Relaxed structures from a DFT study of these cases:
- solid Ga(C17H30N3)(Me)2 (C17H30N3 has SMILES C1CCC(N=C([N-]C2CCCCC2)N2CCCC2)CC1); molecular crystal, 4 formula units per primitive cell, hypothetical packing copied from the Al analogue
- gaseous Ga(C17H30N3)(Me)2 (C17H30N3 has SMILES C1CCC(N=C([N-]C2CCCCC2)N2CCCC2)CC1); 4 formula units per primitive cell, hypothetical packing copied from the Al analogue

They can include metastable forms, forms that only their symmetry keeps from distorting, and reference structures, such as a clean host or a free molecule. Many lattices were held, and may come from another functional.

The crystal (GaC19H36N3), relaxed in rev-vdW-DF2 with the lattice free:
{"group": "Pbcn", "cell": {"a": 18.301, "b": 10.39, "c": 10.035}, "sites": [["C", "4c", 0, 0.0773, 0.75], ["C", "8d", 0.0052, 0.2677, 0.3256], ["C", "8d", 0.036, 0.1335, 0.3524], ["C", "8d", 0.0683, 0.409, 0.6309], ["C", "8d", 0.1248, 0.1197, 0.8391], ["C", "8d", 0.1619, 0.0782, 0.7082], ["C", "8d", 0.1638, 0.2375, 0.8977], ["C", "8d", 0.2182, 0.3257, 0.2839], ["C", "8d", 0.2439, 0.0555, 0.7261], ["C", "8d", 0.2459, 0.2149, 0.9151], ["Ga", "4c", 0, 0.3143, 0.75], ["H", "8d", 0.0233, 0.0979, 0.4533], ["H", "8d", 0.0393, 0.4685, 0.5575], ["H", "8d", 0.0416, 0.3443, 0.3612], ["H", "8d", 0.0478, 0.2795, 0.1235], ["H", "8d", 0.096, 0.1337, 0.3392], ["H", "8d", 0.1023, 0.4743, 0.6913], ["H", "8d", 0.1049, 0.3429, 0.577], ["H", "8d", 0.1312, 0.0403, 0.9125], ["H", "8d", 0.1351, 0.0091, 0.1683], ["H", "8d", 0.1383, 0.2633, 0.9938], ["H", "8d", 0.1528, 0.1554, 0.634], ["H", "8d", 0.1552, 0.3201, 0.83], ["H", "8d", 0.1595, 0.3455, 0.2995], ["H", "8d", 0.2217, 0.2456, 0.2113], ["H", "8d", 0.2279, 0.1971, 0.4545], ["H", "8d", 0.2309, 0.4719, 0.1302], ["H", "8d", 0.2448, 0.3612, 0.4906], ["H", "8d", 0.2475, 0.4732, 0.7945], ["N", "4c", 0, 0.0536, 0.25], ["N", "8d", 0.0475, 0.1513, 0.8202]]}

A free molecule (19 C, 1 Ga, 36 H and 3 N atoms), relaxed in rev-vdW-DF2:
59
pbc="F F F"
H 2.106 -1.766 -1.087
H 1.66 -0.884 -2.575
H -1.935 -1.214 -1.875
H -1.456 -2.67 -0.958
H 1.531 -3.147 -3.397
H 0.91 -3.762 -1.842
H -1.15 -3.493 -3.204
H -0.585 -1.907 -3.794
H 3.158 4.178 -3.516
H 1.833 4.495 -2.382
H -3.187 -3.674 4.016
H -1.949 -2.465 4.4
H 1.069 2.926 -4.16
H 2.403 1.822 -3.79
H 3.935 4.068 -1.12
H 4.147 2.518 -1.947
H -0.996 -4.202 2.891
H -2.283 -3.915 1.71
H -4.092 -1.328 3.844
H -4.166 -2.173 2.29
H 0.117 2.582 -1.863
H 0.289 1.032 -2.706
H 3.155 2.15 0.319
H 1.821 3.257 -0.068
H -0.159 -1.855 2.585
H -0.192 -2.714 1.034
H -3.287 0.146 1.963
H -1.998 -0.159 3.147
H 2.469 0.651 -1.511
H -2.411 -1.648 0.519
H -1.446 3.183 0.073
H -0.359 4.088 1.164
H -1.862 3.382 1.794
H 1.254 0.169 3.26
H 0.056 1.2 4.094
H 1.558 1.913 3.469
N 0.068 -1.182 -1.175
N 0.946 0.749 -0.038
N -0.983 -0.089 0.694
C 1.306 -1.623 -1.831
C -1.104 -1.91 -1.681
C 0.883 -2.91 -2.542
C -0.566 -2.601 -2.937
C 2.526 3.711 -2.742
C -2.574 -2.868 3.581
C 1.711 2.561 -3.34
C 3.384 3.225 -1.57
C -1.661 -3.423 2.483
C -3.469 -1.749 3.038
C 0.86 1.871 -2.269
C 2.53 2.529 -0.507
C -0.835 -2.307 1.835
C -2.638 -0.642 2.384
C 1.726 1.367 -1.102
C -1.736 -1.194 1.274
C -1.03 3.218 1.091
C 0.779 1.162 3.264
C 0.012 -0.211 -0.21
Ga -0.088 1.533 1.524
